Relaxed structures: amorphous Hf68Sc22Al10 oxide

A learned potential made each cell by melting and quenching, and DFT then relaxed it at 0 K.

A cell of the glass, with its volume free (Al4Hf24O66Sc8), relaxed in r2SCAN+rVV10:
102
Lattice="10.6957 0 0 0 10.6957 0 0 0 10.6957" pbc="T T T"
O 0.149 10.094 0.008
O 5.597 0.724 0.138
O 3.848 4.877 0.254
Al 9.956 3.437 0.507
O 5.759 3.221 0.573
O 8.223 3.542 0.579
O 0.87 7.407 0.751
O 8.035 0.772 0.877
O 3.667 7.379 0.852
O 6.261 6.486 0.988
O 10.627 1.86 1.065
Hf 2.245 5.847 1.112
O 3.353 9.95 1.113
O 9.378 8.553 1.429
Hf 3.855 3.119 1.473
Hf 9.781 0.089 1.669
Hf 6.858 4.625 1.665
O 8.542 6.038 1.778
O 10.624 4.351 1.856
O 5.863 9.057 1.888
Hf 6.481 0.31 2.048
Hf 7.567 7.8 2.128
O 2.263 1.879 2.439
Al 3.131 0.402 2.451
O 4.688 1.338 2.537
O 2.552 4.473 2.522
O 0.812 9.957 2.595
O 5.169 4.097 2.84
Hf 0.421 8.012 2.76
Hf 4.078 8.364 2.77
O 2.282 7.224 2.9
Al 9.485 5.124 3.014
O 8.114 9.914 3.028
Sc 0.581 2.787 3.175
O 10.002 1.086 3.524
O 7.797 4.377 3.49
O 4.868 6.74 3.603
O 7.017 1.449 3.705
O 10.376 6.448 3.822
O 3.092 10.039 3.873
O 7.571 7.324 3.953
Sc 5.377 2.622 4.194
Sc 3.472 5.392 4.188
O 10.064 3.967 4.344
O 5.236 9.029 4.479
Sc 0.983 10.586 4.59
Hf 8.411 0.31 4.76
O 0.533 8.576 4.773
O 3.557 3.508 4.863
O 1.081 2.151 5.229
Hf 6.121 7.358 5.287
Hf 8.368 3.955 5.434
Al 0.515 6.88 5.37
O 2.194 6.318 5.485
O 4.692 1.295 5.683
O 6.341 3.377 5.845
O 10.148 0.043 5.938
Hf 4.175 9.96 5.949
O 8.475 1.996 6.035
O 4.77 5.901 6.072
O 6.925 10.601 6.124
O 2.372 0.378 6.334
Hf 2.924 2.361 6.302
O 7.471 5.593 6.319
O 7.707 8.18 6.504
O 2.659 8.713 6.617
Hf 10.473 1.99 6.828
O 10.301 6.445 6.803
O 5.207 8.363 6.942
Hf 6.323 1.656 7.116
O 9.709 3.908 7.071
Hf 3.316 6.928 7.208
Hf 5.901 4.744 7.51
O 4.308 3.181 7.699
Hf 8.495 6.788 7.704
Sc 1.302 9.885 7.714
O 1.608 2.994 7.795
O 4.975 0.088 7.9
O 2.062 5.52 7.909
Hf 6.912 9.467 7.917
O 0.15 0.748 8.31
O 6.824 3.196 8.434
Hf 0.217 4.892 8.431
O 7.382 0.664 8.585
O 4.409 5.644 8.638
O 6.785 6.201 8.738
O 0.847 8.334 8.896
O 8.53 8.568 8.87
Hf 3.055 4.091 9.158
O 3.567 8.095 9.173
O 2.462 10.547 9.32
O 9.684 6.229 9.365
O 10.41 3.18 9.544
O 5.939 8.824 9.68
Hf 4.47 10.258 9.784
Sc 1.021 1.379 9.994
Hf 5.151 6.955 10.053
Hf 10.014 8.146 10.146
Sc 7.114 2.121 10.199
O 1.417 4.959 10.201
O 2.845 2.468 10.429
Sc 2.145 8.773 10.5

A cell of the glass, with its volume free (Al3Hf24O63Sc7), relaxed in r2SCAN+rVV10:
97
Lattice="10.5481 0 0 0 10.5481 0 0 0 10.5481" pbc="T T T"
O 5.976 6.004 0.153
O 0.964 8.71 0.159
Sc 0.45 0.215 0.32
O 10.297 2.722 0.427
O 2.453 1.134 0.465
O 1.895 4.196 0.457
O 8.907 0.899 0.661
Hf 7.309 10.146 0.748
O 9.004 8.928 0.79
O 5.323 0.594 0.921
Hf 10.406 4.752 0.864
O 8.919 6.45 1.019
O 6.611 3.365 1.303
O 4.079 8.184 1.371
Hf 7.334 5.235 1.477
Sc 2.069 7.501 1.481
Hf 2.177 2.625 1.816
O 4.044 3.66 1.87
O 0.629 6.248 2.068
O 0.595 0.859 2.274
Hf 5.542 2.067 2.288
Hf 9.426 2.088 2.335
O 8.889 4.128 2.378
Sc 9.703 7.812 2.457
O 6.576 9.176 2.473
O 7.382 1.113 2.68
O 0.605 3.456 2.833
O 6.094 6.228 2.894
O 1.181 8.572 2.959
O 3.54 1.598 3.062
Hf 5.006 8.095 3.124
O 3.295 6.592 3.186
Hf 4.412 4.915 3.369
O 9.144 9.462 3.568
O 8.819 6.651 3.848
Sc 0.328 10.311 4.033
O 5.601 3.194 4.124
Sc 9.813 4.834 4.12
O 9.48 1.442 4.227
O 3.553 9.076 4.163
Hf 7.341 10.227 4.219
O 3.139 4.03 4.618
O 5.453 0.438 4.669
Hf 2.022 7.465 4.671
O 7.865 4.568 4.909
O 1.01 5.72 4.905
O 6.139 8.388 4.917
Hf 4.005 2.036 4.964
O 5.294 5.585 5.128
Hf 7.268 6.499 5.119
O 0.538 8.58 5.348
O 1.989 1.978 5.462
O 10.229 3.589 5.804
Al 6.441 3.831 5.753
Hf 1.624 4.026 5.956
Hf 4.414 9.452 5.987
O 3.581 7.439 6.053
O 8.264 10.401 6.069
Hf 9.193 1.853 6.214
O 0.185 0.357 6.329
O 7.187 2.251 6.278
O 8.223 7.716 6.448
O 3.982 0.873 6.65
O 4.804 3.296 6.669
Hf 9.776 9.051 6.77
O 6.61 5.273 6.996
Hf 4.451 5.836 6.976
O 2.581 9.52 7.062
O 2.435 5.386 7.212
Hf 1.925 0.925 7.257
O 5.901 9.858 7.353
Hf 6.109 1.324 7.841
O 2.216 2.93 7.917
O 5.305 7.267 8.149
O 0.36 7.907 8.089
Hf 7.111 8.419 8.126
O 9.537 2.08 8.168
Al 3.95 3.159 8.255
O 8.869 9.22 8.646
O 6.806 3.077 8.721
O 4.321 4.755 8.848
O 8.015 6.755 8.945
Hf 2.019 8.742 8.876
O 1.174 0.089 8.957
Sc 6.812 5.064 9.005
O 4.443 1.685 9.054
Sc 2.12 5.162 9.277
O 7.166 0.71 9.42
O 3.807 9.481 9.616
Hf 8.477 2.401 9.75
O 0.272 5.848 9.741
O 2.836 7.003 9.817
Hf 9.601 7.566 9.818
O 6.459 8.759 10.077
Hf 4.823 7.589 10.164
Al 3.97 0.524 10.341
O 8.395 4.401 10.274

A cell of the glass, with its volume free (Al4Hf24O66Sc8), relaxed in r2SCAN+rVV10:
102
Lattice="10.8026 0 0 0 10.8026 0 0 0 10.8026" pbc="T T T"
O 1.296 1.579 0.01
Sc 0.168 5.513 0.022
O 9.471 0.333 0.325
O 3.77 4.78 0.563
Al 5.133 1.755 0.725
Hf 8.177 3.678 0.774
O 4.98 7.061 0.828
Sc 0.86 8.519 0.823
Hf 2.339 3.304 0.885
O 6.988 5.303 0.972
O 4.364 0.149 1.19
Hf 5.284 9.007 1.269
Hf 8.316 9.812 1.414
O 6.693 2.416 1.459
O 3.171 8.552 1.489
O 1.585 10.432 1.496
O 1.295 4.946 1.685
O 9.508 5.165 1.708
Sc 3.091 6.411 1.654
O 7.205 8.09 1.777
O 10.065 8.973 1.942
Hf 0.017 0.882 1.965
O 3.944 2.497 2.017
O 9.339 2.643 2.107
O 1.245 2.437 2.445
O 6.787 10.605 2.448
Hf 8.068 6.439 2.464
O 9.153 0.192 3.008
Sc 10.764 3.952 3.021
Sc 7.697 1.633 3.138
O 1.35 8.147 3.121
Hf 2.761 9.645 3.185
O 4.853 9.21 3.323
O 3.078 6.058 3.545
O 0.878 10.689 3.775
Hf 4.075 2.296 3.943
O 8.92 7.633 3.869
O 7.541 5.446 4.043
Hf 10.453 8.942 4.046
Al 6.074 10.235 4.019
O 5.188 3.81 4.191
O 5.767 1.171 4.34
O 3.211 0.471 4.564
O 10.661 2.117 4.615
O 10.215 4.752 4.763
Al 1.389 1.231 4.915
O 7.868 2.606 4.944
Hf 2.16 6.962 4.995
O 2.422 2.837 5.079
O 3.002 8.802 5.119
O 0.216 7.369 5.241
Hf 6.511 4.435 5.417
O 7.157 10.135 5.392
Sc 9.185 6.392 5.555
Hf 9.701 3.165 5.968
O 9.962 9.676 5.976
O 7.319 7.468 6.138
Sc 6.872 1.266 6.27
O 5.241 5.645 6.258
O 2.253 5.628 6.399
O 1.501 0.345 6.458
Al 2.15 3.935 6.463
Hf 3.313 10.237 6.573
O 8.336 4.705 6.673
Hf 8.259 9.117 6.863
O 6.138 3.061 7.127
O 4.977 0.671 7.15
O 0.585 3.316 7.151
Hf 5.774 7.07 7.431
O 8.636 2.204 7.491
O 9.474 7.233 7.484
O 2.119 8.716 7.537
O 4.751 8.88 7.465
Sc 0.42 9.866 7.719
O 3.073 3.233 7.804
O 7.442 0.033 7.87
O 10.797 0.956 8.522
Hf 4.692 2.269 8.503
Hf 7.68 3.874 8.479
O 2.892 0.677 8.632
O 7.096 8.352 8.59
O 9.438 9.546 8.662
Hf 1.45 2.322 8.796
O 6.902 5.886 8.798
Hf 5.854 10.018 8.937
O 4.349 6.558 8.953
Hf 8.974 0.74 9.151
Hf 8.674 7.066 9.212
Hf 2.892 7.95 9.216
O 5.907 3.665 9.609
O 9.079 5.007 9.738
O 5.693 1.041 9.828
O 1.51 9.427 9.912
O 8.369 2.557 9.952
O 1.191 3.953 9.996
O 4.207 9.298 10.017
O 3.675 2.266 10.394
Hf 5.36 5.509 10.437
Hf 2.781 0.103 10.648
O 1.833 6.88 10.627
O 10.027 7.371 10.651
O 6.832 9.741 10.723

A cell of the glass, with its volume free (Al4Hf24O66Sc8), relaxed in r2SCAN+rVV10:
102
Lattice="10.6851 0 0 0 10.6851 0 0 0 10.6851" pbc="T T T"
O 5.641 3.809 0.078
O 10.078 9.426 0.133
O 9.027 7.089 0.228
Al 4.629 5.238 0.286
O 5.065 9.913 0.26
Hf 3.667 0.609 0.491
O 0.19 4.359 0.485
Hf 7.145 2.766 0.805
O 3.042 4.788 0.784
O 1.942 1.793 0.926
O 7.144 8.579 0.864
O 8.417 4.417 1.07
Sc 9.682 0.621 1.205
O 1.156 7.382 1.211
Hf 5.172 8.166 1.201
O 5.736 6.175 1.341
O 5.534 1.524 1.375
Sc 6.839 10.513 1.632
Hf 9.916 8.06 1.711
Al 10.102 4.179 2.07
O 8.04 1.477 2.22
O 10.36 2.386 2.195
O 0.499 10.453 2.333
O 3.497 8.381 2.382
O 3.584 0.562 2.599
O 6.369 3.668 2.62
Hf 7.245 5.475 2.629
O 8.846 9.581 2.69
Hf 1.556 1.453 2.927
O 8.751 6.824 2.934
O 5.787 9.27 2.903
Hf 2.167 6.975 3.004
Hf 4.882 2.414 3.219
O 0.698 5.242 3.237
O 2.92 2.941 3.305
O 9.001 4.409 3.556
O 0.401 7.792 3.563
O 3.314 5.523 3.69
Sc 9.029 2.288 3.958
Hf 3.876 9.668 3.958
O 6.327 6.535 4.137
Hf 10.54 9.761 4.169
O 5.824 1.177 4.397
O 0.518 2.473 4.431
Sc 7.139 8.43 4.38
O 1.921 0.064 4.457
Hf 9.952 6.2 4.607
Hf 1.938 4.077 4.706
O 2.801 8.117 4.79
O 9.547 0.608 4.865
O 5.077 3.626 4.973
O 9.228 8.271 5.009
Sc 4.627 5.575 5.201
O 5.381 9.277 5.286
O 7.998 3.027 5.751
O 0.163 4.576 5.791
O 8.535 5.657 6.031
Sc 0.758 1.264 6.128
Hf 6.163 2.226 6.123
O 2.353 2.601 6.1
O 2.741 5.245 6.164
O 0.518 9.755 6.189
O 0.391 7.068 6.414
O 7.466 8.604 6.527
Al 9.364 3.87 6.634
Sc 2.114 8.434 6.715
O 5.442 6.487 6.847
O 4.619 0.872 6.86
Hf 9.718 8.611 6.984
Hf 5.764 9.822 7.146
O 9.883 2.144 7.247
Hf 7.395 6.601 7.338
O 7.116 0.739 7.363
Hf 1.161 5.392 7.602
O 3.936 9.005 7.587
O 5.306 3.251 7.689
Hf 3.386 2.235 7.781
O 1.778 0.857 7.958
O 9.959 4.593 8.131
O 2.589 6.929 8.126
O 8.927 7.433 8.433
O 9.326 10.09 8.39
Hf 4.546 7.242 8.519
O 0.849 8.751 8.475
Hf 8.633 1.344 8.624
O 2.1 3.811 8.588
O 7.405 5.295 8.812
O 6.331 8.354 8.785
Al 6.114 4.082 9.041
O 4.82 5.399 9.223
Hf 0.731 10.578 9.335
O 7.509 2.798 9.445
O 0.648 6.194 9.449
O 3.644 2.001 9.776
Sc 9.435 5.379 9.891
Hf 8.244 8.787 9.898
O 10.242 1.401 10.029
Hf 1.789 7.713 10.014
O 2.248 9.891 10.448
O 7.884 0.248 10.532
O 3.806 7.403 10.489
Hf 1.891 3.528 10.567

A cell of the glass, with its volume free (Al3Hf24O63Sc7), relaxed in r2SCAN+rVV10:
97
Lattice="10.6013 0 0 0 10.6013 0 0 0 10.6013" pbc="T T T"
O 4.311 0.162 0.096
Hf 2.688 9.532 0.121
O 8.607 2.087 0.206
O 6.713 7.166 0.186
O 6.737 10.382 0.237
O 1.268 0.258 0.451
Al 4.39 3.589 0.52
O 9.319 10.181 0.563
O 0.617 2.646 0.839
O 7.663 4.592 0.879
Hf 0.217 6.778 1.064
O 4.59 5.233 1.175
O 4.261 8.045 1.394
O 1.683 8.005 1.526
Hf 9.416 3.66 1.592
Hf 8.055 0.577 1.816
O 3.776 2.569 1.788
Hf 6.423 5.864 1.78
O 9.1 7.549 1.755
Hf 5.257 9.944 1.788
Sc 2.083 1.426 1.977
O 0.323 5.07 2.106
O 3.132 10.189 2.194
O 7.114 9.366 2.358
O 6.037 1.125 2.552
O 8.942 2.098 2.864
Hf 3.053 8.029 3.104
O 6.167 4.238 3.174
O 8.811 4.749 3.272
O 6.866 6.999 3.348
O 9.286 10.217 3.273
Hf 5.006 2.6 3.54
Hf 8.407 8.368 3.537
O 1.043 1.86 3.602
O 4.739 9.208 3.958
O 3.402 3.795 4.116
Sc 10.539 5.41 4.119
O 4.195 6.628 4.114
O 1.684 6.707 4.173
O 3.529 1.37 4.397
O 9.909 7.309 4.403
O 2.119 9.285 4.427
Hf 9.92 1.065 4.577
Hf 7.564 4.268 4.709
Al 3.56 10.283 4.759
Al 2.167 2.595 4.942
Sc 5.798 7.451 5.101
O 6.293 2.674 5.227
O 1.15 4.217 5.238
Hf 3.006 5.374 5.182
O 9.005 2.763 5.471
Hf 0.731 8.226 5.469
O 7.742 8.305 5.591
O 8.169 0.442 5.724
O 10.349 9.908 5.713
O 6.817 5.763 5.75
O 9.403 5.09 5.961
O 0.833 1.74 6.06
O 3.465 10.249 6.492
O 2.953 2.996 6.657
O 4.177 5.308 6.697
Hf 7.45 1.994 6.791
Sc 8.386 6.561 6.766
Hf 10.533 3.428 6.865
O 2.075 7.451 6.86
O 5.22 7.909 7.012
Hf 8.675 9.653 7.112
O 10.09 7.747 7.165
Sc 2.446 1.194 7.582
Hf 3.473 8.684 7.768
O 7.012 0.472 8.037
O 8.867 2.917 8.037
O 6.337 3.3 7.959
Hf 4.349 3.799 7.993
O 0.772 4.921 8.036
O 4.258 1.674 8.373
O 9.816 10.552 8.442
O 7.643 5.669 8.491
Hf 0.777 6.879 8.528
O 7.755 8.358 8.472
O 0.831 2.296 8.665
Hf 6.115 7.149 8.779
O 2.48 10.205 8.798
O 4.828 5.6 9.16
O 2.287 7.875 9.4
Hf 5.749 1.057 9.545
Hf 7.768 3.939 9.494
O 4.605 8.336 9.464
O 3.193 3.686 9.805
Hf 1.132 3.886 9.912
O 10.06 7.473 9.916
Hf 10.249 0.987 10.039
O 9.765 4.448 10.214
O 5.875 2.906 10.401
O 1.62 5.823 10.378
Sc 3.663 6.586 10.499
Sc 8.303 8.528 10.583

A cell of the glass, with its volume free (Al3Hf24O66Sc9), relaxed in r2SCAN+rVV10:
102
Lattice="10.702 0 0 0 10.702 0 0 0 10.702" pbc="T T T"
Sc 5.761 2.17 0.036
O 1.079 3.317 0.251
O 2.045 5.462 0.383
O 2.99 8.663 0.54
O 8.556 8.769 0.517
O 9.6 1.134 0.713
Sc 1.279 7.25 0.971
O 2.921 1.84 1.061
Hf 4.099 5.099 1.073
O 6.12 8.393 1.229
Hf 7.564 6.903 1.303
Hf 0.755 1.627 1.36
O 6.589 0.52 1.46
O 1.113 10.369 1.489
Al 1.332 4.414 1.719
O 5.196 3.191 1.829
O 5.912 5.738 1.773
Sc 9.883 9.362 1.902
O 8.422 5.135 1.957
O 3.489 6.742 2.237
Hf 4.527 8.579 2.395
O 0.305 3.244 2.625
O 2.876 4.19 2.63
O 0.713 5.841 2.606
O 3.794 10.458 2.626
O 0.775 8.312 2.653
O 8.758 7.609 2.848
Hf 3.813 1.847 2.878
O 7.87 2.615 2.897
Hf 6.76 4.245 2.954
O 1.662 1.272 3.301
Hf 7.328 0.875 3.383
Hf 1.897 9.848 3.362
O 9.114 10.508 3.373
Hf 9.594 5.637 3.551
O 3.234 8.39 4.025
O 5.869 8.632 3.992
O 5.449 1.263 4.108
Hf 2.631 6.297 4.13
O 7.504 5.635 4.328
Hf 1.143 3.009 4.472
O 5.793 3.734 4.673
O 3.149 2.475 4.778
O 9.861 4.023 4.789
Sc 7.917 7.832 4.825
O 0.917 9.801 5.029
O 4.365 6.224 5.075
O 1.582 4.861 5.185
O 9.804 6.815 5.182
Sc 9.888 10.63 5.431
O 8.171 1.353 5.558
Hf 4.659 8.233 5.661
O 1.909 7.3 5.784
O 0.226 1.887 5.855
Hf 4.807 2.441 5.865
O 8.346 9.448 5.912
Sc 6.118 5.244 5.988
O 6.493 7.247 6.162
Hf 9.111 3.013 6.346
O 3.449 9.725 6.339
Hf 0.436 6.115 6.564
Sc 1.558 9.02 6.896
O 7.526 3.995 6.98
O 4.486 4.075 6.963
O 5.699 1.189 7.141
O 5.887 9.418 7.052
Sc 7.446 0.041 7.24
O 0.039 10.287 7.347
O 10.067 4.655 7.596
O 2.936 1.304 7.716
Sc 0.806 1.323 7.809
O 8.479 6.797 7.832
O 4.298 7.418 7.834
O 0.248 7.681 7.823
Hf 4.342 10.554 8.003
O 9.36 1.83 8.078
O 1.978 5.658 8.175
O 6.087 5.657 8.215
Hf 6.554 7.695 8.158
Hf 3.985 5.389 8.418
O 1.438 3.127 8.492
Hf 8.027 4.999 8.732
O 7.924 9.22 8.793
O 2.688 9.359 8.891
Hf 9.579 7.923 9.292
Hf 0.635 4.716 9.478
O 5.361 9.092 9.521
O 7.161 0.87 9.588
Hf 2.817 2.227 9.707
Al 3.837 8.127 9.66
O 4.468 1.004 9.767
O 1.307 0.804 9.919
O 9.445 3.994 9.897
Hf 8.728 2.139 9.952
O 7.074 3.432 10.01
O 4.087 3.868 9.989
O 7.625 6.679 10.041
O 4.267 6.481 10.206
O 10.403 6.392 10.357
O 0.357 8.78 10.481
Al 1.756 9.848 10.461
Hf 6.933 9.84 10.645
